Relaxed surfaces of Mg2Zn (Ibam)

Miller indices refer to the conventional cell with roughly a = 6.3 Å, b = 7.0 Å, c = 5.2 Å. A slab's termination, or an adsorbate's site, needn't be the most stable one. Unless it was free, the lattice is the bulk crystal's, which may come from another functional.

A (110) slab (8 Mg and 4 Zn atoms), relaxed in r2SCAN with the first 6 atoms held:
12
Lattice="5.2009 0 0 2.6005 4.7305 0 0 0 22.2641" pbc="T T F"
Mg 2.6 2.386 6.039
Zn 1.301 0.021 6.624
Zn 3.9 0.021 6.624
Mg 5.201 2.385 7.626
Mg 2.6 0.858 9.124
Mg 2.6 3.901 9.114
Mg 5.201 2.367 10.723
Zn 1.3 0.001 11.507
Zn 3.901 0.001 11.507
Mg 2.6 2.366 12.636
Mg 5.201 0.874 13.811
Mg 5.201 3.852 13.809

A (110) slab with Cl added as an adsorbate (1 Cl, 8 Mg and 4 Zn atoms), relaxed in r2SCAN with the first 6 atoms held:
13
Lattice="5.2009 0 0 2.6005 4.7305 0 0 0 22.2641" pbc="T T F"
Mg 2.6 2.386 6.039
Zn 1.301 0.021 6.624
Zn 3.9 0.021 6.624
Mg 5.201 2.385 7.626
Mg 2.6 0.858 9.124
Mg 2.6 3.901 9.114
Mg 5.201 2.369 10.679
Zn 1.3 0.003 11.468
Zn 3.9 0.004 11.541
Mg 2.6 2.368 12.451
Mg 5.243 0.876 13.797
Mg 5.16 3.851 13.794
Cl 3.899 4.724 15.633

A (110) slab with Cl added as an adsorbate (1 Cl, 8 Mg and 4 Zn atoms), relaxed in r2SCAN with the first 6 atoms held:
13
Lattice="5.2009 0 0 2.6005 4.7305 0 0 0 22.2641" pbc="T T F"
Mg 2.6 2.386 6.039
Zn 1.301 0.021 6.624
Zn 3.9 0.021 6.624
Mg 5.201 2.385 7.626
Mg 2.6 0.858 9.124
Mg 2.6 3.901 9.114
Mg 5.201 2.32 10.68
Zn 3.903 4.698 11.517
Zn 6.499 4.698 11.517
Mg 2.6 2.315 12.503
Mg 5.201 3.611 13.713
Mg 5.201 0.689 13.939
Cl 2.6 0.436 15.476

A (110) slab with OH added as an adsorbate (1 H, 8 Mg, 1 O and 4 Zn atoms), relaxed in r2SCAN with the first 6 atoms held:
14
Lattice="5.2009 0 0 2.6005 4.7305 0 0 0 22.2641" pbc="T T F"
Mg 2.6 2.386 6.039
Zn 1.301 0.021 6.624
Zn 3.9 0.021 6.624
Mg 5.201 2.385 7.626
Mg 2.6 0.858 9.124
Mg 2.6 3.901 9.114
Mg 5.21 2.376 10.684
Zn 3.894 0.041 11.545
Zn 3.893 4.71 11.546
Mg 2.594 2.376 12.797
Mg 5.219 0.83 13.863
Mg 5.219 3.924 13.863
O 6.387 2.377 14.399
H 1.66 2.377 15.239

A (110) slab with OH added as an adsorbate (1 H, 8 Mg, 1 O and 4 Zn atoms), relaxed in r2SCAN with the first 6 atoms held:
14
Lattice="5.2009 0 0 2.6005 4.7305 0 0 0 22.2641" pbc="T T F"
Mg 2.6 2.386 6.039
Zn 1.301 0.021 6.624
Zn 3.9 0.021 6.624
Mg 5.201 2.385 7.626
Mg 2.6 0.858 9.124
Mg 2.6 3.901 9.114
Mg 5.199 2.385 10.684
Zn 1.293 0.026 11.463
Zn 3.894 0.015 11.582
Mg 2.605 2.39 12.454
Mg 5.255 0.904 13.845
Mg 5.1 3.898 13.864
O 1.325 0.113 15.103
H 1.63 0.609 15.866

A (110) slab (8 Mg and 4 Zn atoms), relaxed in HSE06+D4 with the first 6 atoms held:
12
Lattice="5.2009 0 0 2.6005 4.7305 0 0 0 22.2641" pbc="T T F"
Mg 2.6 2.386 6.039
Zn 1.301 0.021 6.624
Zn 3.9 0.021 6.624
Mg 5.201 2.385 7.626
Mg 2.6 0.858 9.124
Mg 2.6 3.901 9.114
Mg 5.201 2.378 10.696
Zn 1.296 0.004 11.568
Zn 3.905 0.004 11.568
Mg 2.6 2.375 12.776
Mg 5.201 0.872 13.936
Mg 5.201 3.867 13.934

A (110) slab with OH added as an adsorbate (1 H, 8 Mg, 1 O and 4 Zn atoms), relaxed in HSE06+D4 with the first 6 atoms held:
14
Lattice="5.2009 0 0 2.6005 4.7305 0 0 0 22.2641" pbc="T T F"
Mg 2.6 2.386 6.039
Zn 1.301 0.021 6.624
Zn 3.9 0.021 6.624
Mg 5.201 2.385 7.626
Mg 2.6 0.858 9.124
Mg 2.6 3.901 9.114
Mg 5.211 2.376 10.707
Zn 3.888 0.05 11.549
Zn 3.888 4.702 11.55
Mg 2.562 2.376 12.791
Mg 5.218 0.823 13.882
Mg 5.218 3.931 13.882
O 6.376 2.377 14.415
H 1.654 2.377 15.251
